Relaxed structures: P-4m2 InGaAs2(100) [zincblende (110)] on R-3m CdCN2(01-12)

3 cells of InGaAs2(100) on 4 of CdCN2(01-12), with [011] along [2-1-10]; the film is strained by +3.8% and −2.3% in the plane and +0.0% along its normal. The learned potential PET-MAD placed the film on the substrate, for up to three pairs of terminations. DFT then relaxed up to 6 Å on each side of the interface, with the rest of the substrate held and the rest of the film rigid, and the same atoms of each slab alone.

The interface (36 As, 28 C, 28 Cd, 18 Ga, 18 In and 56 N atoms), relaxed in r2SCAN+rVV10:
184
Lattice="7.0657 0 0 0 10.5452 0 0 0 57.6" pbc="T T F"
N 1.77 1.879 7.238
N 5.303 1.879 7.238
N 1.77 7.151 7.238
N 5.303 7.151 7.238
C 1.769 0.704 7.55
C 5.302 0.704 7.55
Cd 0.003 3.27 7.637
Cd 3.536 3.27 7.637
C 1.769 5.977 7.55
C 5.302 5.977 7.55
Cd 0.003 8.543 7.637
Cd 3.536 8.543 7.637
N 1.769 4.783 7.887
N 5.302 4.783 7.887
N 1.769 10.055 7.887
N 5.302 10.055 7.887
N 3.532 3.132 9.989
N 7.064 3.132 9.989
N 3.532 8.405 9.989
N 7.064 8.405 9.989
Cd 1.765 4.621 10.326
Cd 5.298 4.621 10.326
Cd 1.765 9.894 10.326
Cd 5.298 9.894 10.326
C 0 1.978 10.397
C 3.533 1.978 10.397
C 0 7.251 10.397
C 3.533 7.251 10.397
N 0.001 0.822 10.804
N 3.534 0.822 10.804
N 0.001 6.094 10.804
N 3.534 6.094 10.804
N 1.766 4.309 12.687
N 5.299 4.309 12.687
N 1.766 9.581 12.687
N 5.299 9.581 12.687
Cd 0 0.538 13.163
Cd 3.533 0.538 13.163
C 1.766 3.175 13.163
C 5.299 3.175 13.163
Cd 0 5.811 13.163
Cd 3.533 5.811 13.163
C 1.766 8.447 13.163
C 5.299 8.447 13.163
N 1.766 2.04 13.638
N 5.299 2.04 13.638
N 1.766 7.313 13.638
N 5.299 7.313 13.638
N 0 0.22 15.508
N 3.533 0.22 15.508
N 0 5.492 15.508
N 3.533 5.492 15.508
Cd 1.766 1.722 15.984
Cd 5.299 1.722 15.984
C 0 4.358 15.984
C 3.533 4.358 15.984
Cd 1.766 6.994 15.984
Cd 5.299 6.994 15.984
C 0 9.631 15.984
C 3.533 9.631 15.984
N 0 3.224 16.46
N 3.533 3.224 16.46
N 0 8.496 16.46
N 3.533 8.496 16.46
N 1.766 1.403 18.329
N 5.299 1.403 18.329
N 1.766 6.676 18.329
N 5.299 6.676 18.329
C 1.766 0.269 18.805
C 5.299 0.269 18.805
Cd 0 2.905 18.805
Cd 3.533 2.905 18.805
C 1.766 5.542 18.805
C 5.299 5.542 18.805
Cd 0 8.178 18.805
Cd 3.533 8.178 18.805
N 1.766 4.407 19.281
N 5.299 4.407 19.281
N 1.766 9.68 19.281
N 5.299 9.68 19.281
N 3.51 2.64 21.218
N 0.027 2.661 21.161
N 0.016 7.86 21.172
N 3.519 7.865 21.162
C 7.064 1.488 21.528
C 3.539 1.482 21.648
Cd 1.762 4.142 21.565
Cd 5.32 4.146 21.633
C 0.036 6.716 21.628
C 3.507 6.724 21.61
Cd 5.289 9.346 21.631
Cd 1.784 9.418 21.611
N 7.037 0.323 21.894
N 3.567 0.337 22.08
N 0.041 5.577 22.091
N 3.512 5.577 22.059
N 5.367 4.061 23.993
N 5.381 9.075 23.992
N 1.726 9.329 24.011
C 1.703 8.091 24.124
Cd 0.006 0.234 24.225
N 1.7 6.882 24.172
C 5.368 2.845 24.257
N 1.729 1.759 24.441
Cd 3.542 5.492 24.407
N 5.362 1.652 24.475
Cd 3.498 0.239 24.551
C 5.229 8.042 24.614
Cd 7.028 5.517 24.736
C 1.856 2.896 24.819
N 1.97 4.08 25.219
N 5.066 7.002 25.292
As 1.546 6.929 27.232
As 4.013 10.296 27.186
As 6.258 3.515 27.264
In 4.072 7.651 27.355
In 1.645 4.339 27.522
In 6.258 0.967 27.658
Ga 2.98 0.595 29.295
As 3.097 3.123 29.307
As 5.44 6.66 29.342
As 0.719 10.165 29.296
Ga 5.361 4.148 29.413
Ga 0.675 7.598 29.372
In 6.548 0.653 31.4
As 6.44 3.305 31.448
In 1.843 4.151 31.387
As 1.73 6.818 31.447
In 4.188 7.699 31.4
As 4.067 10.351 31.388
Ga 2.99 0.628 33.475
As 3.076 3.165 33.476
Ga 5.346 4.143 33.475
As 5.431 6.68 33.476
Ga 0.635 7.658 33.475
As 0.721 10.195 33.476
In 6.529 0.647 35.541
As 6.429 3.301 35.539
In 1.819 4.162 35.541
As 1.718 6.816 35.539
In 4.174 7.677 35.541
As 4.074 10.331 35.539
Ga 2.99 0.628 37.604
As 3.076 3.165 37.605
Ga 5.346 4.143 37.604
As 5.431 6.68 37.605
Ga 0.635 7.658 37.604
As 0.721 10.195 37.605
In 6.529 0.647 39.67
As 6.429 3.301 39.668
In 1.819 4.162 39.67
As 1.718 6.816 39.668
In 4.174 7.677 39.67
As 4.074 10.331 39.668
Ga 2.99 0.628 41.732
As 3.076 3.165 41.734
Ga 5.346 4.143 41.732
As 5.431 6.68 41.734
Ga 0.635 7.658 41.732
As 0.721 10.195 41.734
In 6.529 0.647 43.799
As 6.429 3.301 43.797
In 1.819 4.162 43.799
As 1.718 6.816 43.797
In 4.174 7.677 43.799
As 4.074 10.331 43.797
Ga 2.97 0.629 45.831
Ga 5.325 4.144 45.831
Ga 0.614 7.659 45.831
As 3.045 3.17 45.896
As 5.4 6.686 45.896
As 0.689 10.2 45.896
As 6.438 3.287 47.873
As 1.727 6.802 47.873
As 4.083 10.317 47.873
In 6.547 0.626 48.062
In 1.837 4.141 48.062
In 4.192 7.656 48.062
Ga 2.657 0.848 49.531
Ga 5.012 4.363 49.531
Ga 0.302 7.878 49.531
As 2.952 3.216 50.294
As 5.307 6.731 50.294
As 0.597 10.246 50.294

The strained slab of P-4m2 InGaAs2(100) [zincblende (110)] alone (36 As, 18 Ga and 18 In atoms), relaxed in r2SCAN+rVV10:
72
Lattice="7.0657 0 0 0 10.5452 0 0 0 38.4" pbc="T T F"
As 6.252 3.476 7.614
As 1.542 6.991 7.614
As 3.897 10.506 7.614
In 6.21 0.946 8.224
In 1.5 4.461 8.224
In 3.855 7.976 8.224
Ga 3.01 0.653 9.802
As 3.085 3.193 9.836
Ga 5.365 4.168 9.802
As 5.441 6.708 9.836
Ga 0.655 7.683 9.802
As 0.73 10.223 9.836
In 6.549 0.715 11.923
As 6.428 3.376 11.91
In 1.838 4.23 11.923
As 1.717 6.891 11.91
In 4.194 7.745 11.923
As 4.073 10.406 11.91
Ga 3.001 0.675 13.979
As 3.087 3.212 13.981
Ga 5.356 4.19 13.979
As 5.442 6.727 13.981
Ga 0.646 7.705 13.979
As 0.731 10.242 13.981
In 6.54 0.694 16.046
As 6.44 3.348 16.044
In 1.83 4.209 16.046
As 1.729 6.863 16.044
In 4.185 7.724 16.046
As 4.085 10.378 16.044
Ga 3.001 0.675 18.108
As 3.087 3.212 18.11
Ga 5.356 4.19 18.108
As 5.442 6.727 18.11
Ga 0.646 7.705 18.108
As 0.731 10.242 18.11
In 6.54 0.694 20.174
As 6.44 3.348 20.172
In 1.83 4.209 20.174
As 1.729 6.863 20.172
In 4.185 7.724 20.174
As 4.085 10.378 20.172
Ga 3.001 0.675 22.237
As 3.087 3.212 22.238
Ga 5.356 4.19 22.237
As 5.442 6.727 22.238
Ga 0.646 7.705 22.237
As 0.731 10.242 22.238
In 6.54 0.694 24.303
As 6.44 3.348 24.301
In 1.83 4.209 24.303
As 1.729 6.863 24.301
In 4.185 7.724 24.303
As 4.085 10.378 24.301
Ga 2.98 0.676 26.336
Ga 5.336 4.191 26.336
Ga 0.625 7.706 26.336
As 3.055 3.217 26.401
As 5.41 6.732 26.401
As 0.7 10.247 26.401
As 6.449 3.334 28.378
As 1.738 6.849 28.378
As 4.093 10.364 28.378
In 6.558 0.672 28.567
In 1.848 4.187 28.567
In 4.203 7.702 28.567
Ga 2.668 0.894 30.035
Ga 5.023 4.409 30.035
Ga 0.313 7.924 30.035
As 2.963 3.263 30.799
As 5.318 6.778 30.799
As 0.607 10.293 30.799

The interface (36 As, 28 C, 28 Cd, 18 Ga, 18 In and 56 N atoms), relaxed in r2SCAN+rVV10:
184
Lattice="7.0657 0 0 0 10.5452 0 0 0 56" pbc="T T F"
N 1.77 1.879 6.605
N 5.303 1.879 6.605
N 1.77 7.151 6.605
N 5.303 7.151 6.605
C 1.769 0.704 6.918
C 5.302 0.704 6.918
C 1.769 5.977 6.918
C 5.302 5.977 6.918
Cd 0.003 3.27 7.004
Cd 3.536 3.27 7.004
Cd 0.003 8.543 7.004
Cd 3.536 8.543 7.004
N 1.769 4.783 7.255
N 5.302 4.783 7.255
N 1.769 10.055 7.255
N 5.302 10.055 7.255
N 3.532 3.132 9.356
N 7.064 3.132 9.356
N 3.532 8.405 9.356
N 7.064 8.405 9.356
Cd 1.765 4.621 9.693
Cd 5.298 4.621 9.693
Cd 1.765 9.894 9.693
Cd 5.298 9.894 9.693
C 0 1.978 9.764
C 3.533 1.978 9.764
C 0 7.251 9.764
C 3.533 7.251 9.764
N 0.001 0.822 10.171
N 3.534 0.822 10.171
N 0.001 6.094 10.171
N 3.534 6.094 10.171
N 1.766 4.309 12.054
N 5.299 4.309 12.054
N 1.766 9.581 12.054
N 5.299 9.581 12.054
Cd 0 0.538 12.53
Cd 3.533 0.538 12.53
C 1.766 3.175 12.53
C 5.299 3.175 12.53
Cd 0 5.811 12.53
Cd 3.533 5.811 12.53
C 1.766 8.447 12.53
C 5.299 8.447 12.53
N 1.766 2.04 13.006
N 5.299 2.04 13.006
N 1.766 7.313 13.006
N 5.299 7.313 13.006
N 0 0.22 14.875
N 3.533 0.22 14.875
N 0 5.492 14.875
N 3.533 5.492 14.875
Cd 1.766 1.722 15.351
Cd 5.299 1.722 15.351
C 0 4.358 15.351
C 3.533 4.358 15.351
Cd 1.766 6.994 15.351
Cd 5.299 6.994 15.351
C 0 9.631 15.351
C 3.533 9.631 15.351
N 0 3.224 15.827
N 3.533 3.224 15.827
N 0 8.496 15.827
N 3.533 8.496 15.827
N 1.766 1.403 17.697
N 5.299 1.403 17.697
N 1.766 6.676 17.697
N 5.299 6.676 17.697
C 1.766 0.269 18.173
C 5.299 0.269 18.173
Cd 0 2.905 18.173
Cd 3.533 2.905 18.173
C 1.766 5.542 18.173
C 5.299 5.542 18.173
Cd 0 8.178 18.173
Cd 3.533 8.178 18.173
N 1.766 4.407 18.648
N 5.299 4.407 18.648
N 1.766 9.68 18.648
N 5.299 9.68 18.648
N 3.503 2.645 20.515
N 3.563 7.85 20.541
N -0.001 7.893 20.513
N 0.027 2.613 20.553
C 3.535 1.489 20.92
C 7.057 6.74 20.932
C 0.014 1.482 21.04
Cd 1.761 4.149 20.987
Cd 5.266 4.106 21
C 3.529 6.703 20.996
Cd 1.769 9.364 20.968
Cd 5.328 9.393 20.996
N 3.567 0.333 21.327
N 7.053 5.59 21.358
N 7.06 0.356 21.531
N 3.493 5.569 21.463
N 5.479 3.513 23.324
N 1.855 9.092 23.267
N 5.323 9.236 23.434
N 1.823 1.851 23.519
C 5.275 8.007 23.535
Cd 3.504 0.207 23.623
C 1.739 3.046 23.641
N 5.227 6.79 23.577
N 1.675 4.299 23.691
Cd 6.888 5.411 23.709
Cd 0.119 0.128 23.965
C 5.347 2.513 23.976
C 2.172 8.236 24.081
Cd 3.498 5.496 24.206
N 5.216 1.452 24.655
N 2.493 7.455 24.979
As 1.952 0.214 26.255
As 4.276 4.111 26.428
As 6.66 7.395 26.361
Ga 4.224 1.581 26.45
Ga 1.865 8.254 26.733
Ga 6.402 5.109 27.091
As 5.361 0.527 28.434
In 0.822 1.224 28.405
In 5.508 8.401 28.48
In 3.115 4.902 28.621
As 0.714 3.901 28.653
As 3.078 7.511 28.689
As 2.02 0.343 30.584
Ga 4.318 1.294 30.584
As 4.391 3.824 30.628
As 6.727 7.384 30.595
Ga 6.647 4.835 30.662
Ga 1.927 8.368 30.666
As 5.398 0.485 32.682
In 0.788 1.346 32.684
As 0.688 4 32.682
In 3.143 4.861 32.684
As 3.043 7.515 32.682
In 5.498 8.376 32.684
As 2.045 0.349 34.748
Ga 4.315 1.327 34.746
As 4.4 3.864 34.748
Ga 6.67 4.842 34.746
As 6.755 7.379 34.748
Ga 1.959 8.357 34.746
As 5.398 0.485 36.81
In 0.788 1.346 36.812
As 0.688 4 36.81
In 3.143 4.861 36.812
As 3.043 7.515 36.81
In 5.498 8.376 36.812
As 2.045 0.349 38.876
Ga 4.315 1.327 38.875
As 4.4 3.864 38.876
Ga 6.67 4.842 38.875
As 6.755 7.379 38.876
Ga 1.959 8.357 38.875
As 5.398 0.485 40.939
In 0.788 1.346 40.941
As 0.688 4 40.939
In 3.143 4.861 40.941
As 3.043 7.515 40.939
In 5.498 8.376 40.941
As 2.045 0.349 43.005
Ga 4.315 1.327 43.004
As 4.4 3.864 43.005
Ga 6.67 4.842 43.004
As 6.755 7.379 43.005
Ga 1.959 8.357 43.004
As 5.386 0.515 45.073
In 0.794 1.368 45.055
As 0.676 4.03 45.073
In 3.149 4.883 45.055
As 3.031 7.545 45.073
In 5.504 8.398 45.055
As 2.036 0.329 47.149
As 4.391 3.844 47.149
As 6.747 7.359 47.149
Ga 4.308 1.302 47.19
Ga 6.663 4.817 47.19
Ga 1.952 8.332 47.19
In 0.452 1.599 48.76
In 2.807 5.114 48.76
In 5.162 8.629 48.76
As 5.205 0.613 49.385
As 0.494 4.128 49.385
As 2.849 7.643 49.385

The strained slab of P-4m2 InGaAs2(100) [zincblende (110)] alone (36 As, 18 Ga and 18 In atoms), relaxed in r2SCAN+rVV10:
72
Lattice="7.0657 0 0 0 10.5452 0 0 0 38.4" pbc="T T F"
As 1.928 0.398 7.608
As 4.283 3.913 7.607
As 6.638 7.428 7.607
Ga 3.982 1.546 8.374
Ga 6.338 5.061 8.374
Ga 1.627 8.576 8.374
In 0.816 1.325 9.839
In 3.172 4.84 9.839
In 5.527 8.354 9.839
As 5.418 0.464 10.025
As 0.708 3.979 10.025
As 3.063 7.494 10.025
As 2.018 0.344 11.994
As 4.373 3.859 11.994
As 6.728 7.374 11.994
Ga 4.299 1.32 12.067
Ga 6.654 4.835 12.067
Ga 1.943 8.35 12.067
As 5.404 0.479 14.095
In 0.793 1.34 14.097
As 0.693 3.994 14.095
In 3.148 4.855 14.097
As 3.048 7.509 14.095
In 5.504 8.37 14.097
As 2.05 0.343 16.161
Ga 4.32 1.321 16.16
As 4.406 3.858 16.161
Ga 6.675 4.836 16.16
As 6.761 7.373 16.161
Ga 1.965 8.351 16.16
As 5.404 0.479 18.224
In 0.793 1.34 18.226
As 0.693 3.994 18.224
In 3.148 4.855 18.226
As 3.048 7.509 18.224
In 5.504 8.37 18.226
As 2.05 0.343 20.29
Ga 4.32 1.321 20.289
As 4.406 3.858 20.29
Ga 6.675 4.836 20.289
As 6.761 7.373 20.29
Ga 1.965 8.351 20.289
As 5.404 0.479 22.353
In 0.793 1.34 22.355
As 0.693 3.994 22.353
In 3.148 4.855 22.355
As 3.048 7.509 22.353
In 5.504 8.37 22.355
As 2.05 0.343 24.419
Ga 4.32 1.321 24.418
As 4.406 3.858 24.419
Ga 6.675 4.836 24.418
As 6.761 7.373 24.419
Ga 1.965 8.351 24.418
As 5.392 0.509 26.487
In 0.799 1.362 26.469
As 0.681 4.024 26.487
In 3.154 4.877 26.469
As 3.036 7.539 26.487
In 5.51 8.392 26.469
As 2.042 0.324 28.563
Ga 4.313 1.296 28.604
As 4.397 3.838 28.563
Ga 6.668 4.811 28.604
As 6.752 7.354 28.563
Ga 1.958 8.326 28.604
In 0.457 1.593 30.174
In 2.813 5.108 30.174
In 5.168 8.623 30.174
As 5.21 0.607 30.799
As 0.5 4.122 30.799
As 2.855 7.637 30.799
